Relaxed structures from a DFT study of an interstitial N2 molecule in amorphous In-Ga-Zn oxide (In:Ga:Zn = 1:4:1)

They can include metastable forms and reference structures, such as a clean host or a free molecule. Learned potentials proposed many of the starting structures, and made any amorphous part.

A periodic cell (Ga48In12N2O102Zn12), relaxed in r2SCAN:
176
Lattice="12.8 0 0 0 12.8 0 0 0 12.8" pbc="T T T"
O 8.537 0.033 0.062
O 7.503 4.578 0.154
Zn 11.969 5.708 0.232
O 5.486 0.124 0.302
O 0.047 3.951 0.261
O 2.715 5.98 0.339
O 8.463 9.901 0.338
O 11.102 10.745 0.304
O 4.934 3.963 0.363
Ga 5.423 2.031 0.543
Ga 1.767 10.703 0.524
O 11.838 1.244 0.59
O 9.636 2.956 0.59
In 7.008 11.433 0.624
Zn 1.718 7.636 0.877
O 10.313 5.583 1.145
Ga 2.706 0.86 1.153
Zn 1.466 4.648 1.312
O 10.788 8.358 1.286
Ga 4.352 8.839 1.31
Zn 8.819 1.361 1.387
O 7.878 6.863 1.438
O 2.59 9.228 1.634
Ga 9.819 9.979 1.608
O 2.92 11.908 1.581
O 6.877 2.208 1.719
In 4.262 5.407 1.741
O 0.378 6.472 1.753
O 5.75 10 1.765
Ga 7.132 4.112 1.943
O 4.131 1.733 1.973
Ga 10.142 3.996 2.028
Ga 9.595 7.125 2.038
O 1.489 1.892 2.082
O 4.981 7.295 2.062
Ga 12.464 1.779 2.236
O 0.568 11.103 2.28
Zn 6.79 8.036 2.477
O 7.194 12.093 2.629
O 11.654 3.333 2.875
O 2.654 4.45 2.858
O 8.782 8.839 2.911
O 10.11 11.283 2.908
O 5.729 4.609 3.043
O 8.61 4.135 3.052
In 5.719 0.929 3.193
O 9.479 1.208 3.228
Ga 2.15 11.487 3.196
Ga 12.394 6.975 3.335
Ga 11.886 11.431 3.306
O 12.13 0.541 3.568
O 10.556 6.63 3.645
Ga 6.101 10.665 3.592
In 2.698 2.435 3.858
O 0.114 8.637 3.897
Ga 8.558 12.495 3.958
O 4.934 12.005 4.115
O 6.188 8.865 4.157
O 2.202 0.161 4.433
Zn 8.435 2.726 4.388
O 3.085 7.355 4.399
O 2.811 10.27 4.385
Zn 12.383 4.114 4.462
Zn 2.311 5.572 4.488
O 7.274 1.124 4.624
O 4.688 2.347 4.6
Ga 1.885 8.711 4.552
O 0.364 5.892 4.671
Ga 8.737 9.38 4.661
Ga 10.909 1.172 4.818
Ga 5.267 4.254 4.828
O 7.692 10.94 4.854
O 12.561 11.117 5.009
O 1.088 3.024 5.054
O 10.403 9.763 5.304
O 10.177 2.743 5.408
Ga 9.918 6.713 5.391
In 4.929 7.798 5.382
O 5.923 5.959 5.571
O 8.434 7.775 5.648
Ga 12.134 9.237 5.644
Ga 0.755 12.573 5.585
O 9.724 12.729 5.574
O 6.833 3.554 5.723
O 3.561 4.571 5.659
In 3.705 11.652 5.816
O 9.156 5.178 6.076
O 12.421 1.063 6.237
In 6.05 1.608 6.285
O 11.389 7.399 6.274
O 1.085 8.771 6.265
O 5.288 10.289 6.375
O 11.974 4.392 6.532
Ga 7.333 5.192 6.472
Ga 0.311 2.776 6.779
Ga 12.673 6.144 6.776
Zn 10.237 11.012 6.834
Ga 6.967 11.054 6.84
O 1.737 11.662 6.866
O 4.399 0.466 7.001
Ga 10.092 3.752 6.968
O 3.784 8.256 7.121
O 7.299 0.036 7.168
Ga 9.027 0.655 7.227
O 1.693 6.206 7.192
O 8.498 10.042 7.266
Ga 2.948 4.793 7.392
Ga 8.035 8.288 7.438
O 11.859 9.981 7.629
Ga 2.065 7.994 7.651
O 8.816 2.417 7.795
O 6.311 7.832 7.772
O 1.745 3.373 7.852
Ga 5.103 9.263 8.068
Ga 0.747 10.707 8.132
O 10.229 12.474 8.177
O 11.827 2.495 8.316
O 7.333 5.304 8.317
O 5.898 2.295 8.358
O 10.178 4.74 8.592
O 12.434 6.956 8.619
O 9.207 7.457 8.571
O 6.297 10.642 8.633
N 3.533 10.951 8.591
Ga 4.549 1.06 8.729
O 3.972 5.266 8.794
In 11.02 8.43 8.791
Zn 5.647 6.181 8.854
O 1.584 9.252 8.959
In 11.778 0.585 9.176
Ga 7.527 2.325 9.237
Ga 8.821 5.772 9.325
N 3.135 11.711 9.27
O 0.492 12.027 9.398
Ga 11.46 3.867 9.514
O 3.023 1.696 9.557
Ga 1.557 3.12 9.712
O 4.545 8.748 9.774
O 7.865 0.644 9.947
O 0.296 4.57 9.92
Ga 6.765 11.794 9.947
O 5.138 12.784 10.131
Ga 0.441 6.395 10.177
O 2.155 7.002 10.347
O 8.456 11.087 10.5
O 7.792 3.521 10.594
O 0.441 1.864 10.67
O 10.444 9.047 10.716
Zn 1.554 0.066 10.867
O 5.632 5.742 10.915
In 2.676 9.01 10.85
O 10.903 0.185 11.069
O 10.751 3.277 11.085
O 2.662 3.811 11.081
In 3.551 5.707 11.13
O 9.107 5.767 11.134
Ga 9.099 12.718 11.137
Ga 3.721 2.343 11.156
O 7.382 8.223 11.177
Ga 5.692 8.955 11.207
Ga 8.75 9.499 11.342
O 5.521 2.375 11.409
Ga 6.219 4.139 11.636
O 12.23 6.907 11.596
O 5.973 10.794 11.557
O 3.05 10.925 11.758
Ga 4.482 12.095 11.787
Ga 9.129 3.994 11.899
O 3.045 0.907 12.129
Ga 12.161 2.57 12.091
Zn 7.786 6.639 12.339
O 4.326 8.376 12.298
In 11.797 8.864 12.312
O 1.069 9.13 12.36
O 0.773 12.071 12.448
Ga 11.789 12.326 12.6

A periodic cell (Ga48In12N2O102Zn12), relaxed in HSE06:
176
Lattice="12.8 0 0 0 12.8 0 0 0 12.8" pbc="T T T"
O 8.516 0.039 0.058
O 7.513 4.576 0.154
Zn 11.969 5.717 0.243
O 5.472 0.114 0.298
O 0.051 3.959 0.264
O 2.737 5.976 0.337
O 8.463 9.927 0.344
O 11.101 10.748 0.299
O 4.973 3.962 0.404
Ga 5.418 2.018 0.55
Ga 1.777 10.697 0.516
O 11.859 1.246 0.579
O 9.637 2.956 0.58
In 6.999 11.44 0.633
Zn 1.725 7.637 0.862
Ga 2.707 0.857 1.154
O 10.321 5.588 1.164
Zn 1.476 4.669 1.304
O 10.78 8.366 1.275
Ga 4.36 8.839 1.3
Zn 8.803 1.368 1.384
O 7.893 6.883 1.429
O 2.6 9.229 1.614
Ga 9.819 9.981 1.607
O 2.9 11.909 1.582
O 6.864 2.198 1.725
In 4.27 5.407 1.744
O 0.386 6.485 1.756
O 5.755 9.996 1.768
Ga 7.112 4.097 1.934
O 4.132 1.719 1.974
Ga 10.135 3.994 2.019
Ga 9.601 7.132 2.041
O 4.98 7.292 2.047
O 1.492 1.881 2.093
Ga 12.465 1.778 2.232
O 0.562 11.095 2.29
Zn 6.79 8.039 2.476
O 7.178 12.099 2.633
O 11.646 3.326 2.87
O 2.664 4.45 2.853
O 8.786 8.838 2.917
O 10.116 11.265 2.915
O 8.598 4.115 3.031
O 5.731 4.619 3.052
In 5.706 0.926 3.204
O 9.464 1.195 3.228
Ga 2.137 11.492 3.196
Ga 12.401 6.97 3.342
Ga 11.886 11.432 3.314
O 12.111 0.542 3.555
O 10.562 6.643 3.646
Ga 6.096 10.662 3.595
In 2.693 2.439 3.854
O 0.121 8.626 3.912
Ga 8.54 12.497 3.962
O 4.932 12.003 4.115
O 6.159 8.865 4.16
O 2.192 0.156 4.435
Zn 8.44 2.713 4.372
O 3.078 7.363 4.404
O 2.802 10.282 4.385
Zn 12.395 4.101 4.457
Zn 2.312 5.573 4.481
O 7.255 1.13 4.623
O 4.671 2.354 4.597
Ga 1.888 8.723 4.557
O 0.364 5.876 4.661
Ga 8.753 9.389 4.66
Ga 10.906 1.165 4.818
Ga 5.262 4.256 4.83
O 7.691 10.934 4.842
O 12.553 11.121 5.017
O 1.102 3.023 5.059
O 10.412 9.752 5.319
O 10.173 2.734 5.409
Ga 9.924 6.72 5.388
In 4.921 7.78 5.368
O 5.927 5.963 5.573
O 8.447 7.785 5.649
Ga 12.139 9.227 5.648
Ga 0.757 12.566 5.593
O 9.715 12.734 5.571
O 6.815 3.555 5.733
O 3.566 4.592 5.666
In 3.706 11.658 5.81
O 9.154 5.184 6.07
O 12.428 1.07 6.216
In 6.044 1.611 6.283
O 11.405 7.385 6.262
O 1.093 8.79 6.268
O 5.284 10.313 6.388
O 11.977 4.381 6.54
Ga 7.332 5.189 6.467
Ga 0.317 2.772 6.78
Ga 12.666 6.134 6.796
Zn 10.24 11.004 6.842
Ga 6.962 11.062 6.845
O 1.739 11.656 6.87
O 4.402 0.47 6.994
Ga 10.085 3.756 6.954
O 3.805 8.254 7.109
O 7.3 0.043 7.151
Ga 9.026 0.655 7.22
O 1.683 6.22 7.201
O 8.489 10.046 7.25
Ga 2.94 4.804 7.391
Ga 8.043 8.294 7.435
Ga 2.084 8.006 7.633
O 11.86 9.966 7.651
O 8.825 2.412 7.798
O 6.329 7.837 7.794
O 1.744 3.384 7.854
Ga 5.119 9.262 8.062
Ga 0.748 10.7 8.134
O 10.236 12.483 8.161
O 11.859 2.472 8.332
O 7.348 5.313 8.309
O 5.906 2.284 8.355
O 10.184 4.722 8.585
O 12.413 6.95 8.635
O 9.226 7.465 8.561
O 6.306 10.645 8.634
N 3.535 10.98 8.596
Ga 4.554 1.059 8.724
O 3.962 5.286 8.785
In 11.027 8.435 8.822
Zn 5.656 6.164 8.859
O 1.602 9.249 8.952
In 11.767 0.573 9.182
Ga 7.531 2.312 9.234
Ga 8.841 5.779 9.304
N 3.107 11.714 9.274
O 0.481 12.03 9.386
O 3.031 1.702 9.544
Ga 11.466 3.851 9.508
Ga 1.553 3.124 9.709
O 4.545 8.775 9.771
O 7.867 0.633 9.943
O 0.292 4.573 9.92
Ga 6.766 11.792 9.95
O 5.135 12.782 10.126
Ga 0.436 6.396 10.186
O 2.147 7.004 10.378
O 8.458 11.086 10.505
O 7.776 3.487 10.608
O 0.45 1.874 10.68
O 10.444 9.045 10.733
In 2.683 9.011 10.848
Zn 1.533 0.072 10.873
O 5.608 5.713 10.917
O 10.895 0.18 11.068
Ga 3.709 2.33 11.148
O 10.758 3.278 11.083
O 2.67 3.809 11.068
In 3.541 5.7 11.119
O 9.095 5.744 11.113
Ga 9.092 12.712 11.144
O 7.383 8.234 11.193
Ga 5.696 8.967 11.199
O 5.495 2.379 11.433
Ga 8.749 9.507 11.356
O 12.231 6.917 11.604
O 5.98 10.801 11.556
Ga 6.216 4.131 11.654
O 3.056 10.92 11.758
Ga 4.483 12.09 11.778
Ga 9.121 3.977 11.883
O 3.033 0.91 12.132
Ga 12.17 2.583 12.092
Zn 7.804 6.634 12.336
O 4.334 8.391 12.289
In 11.8 8.871 12.32
O 1.068 9.132 12.35
O 0.767 12.052 12.441
Ga 11.791 12.326 12.596
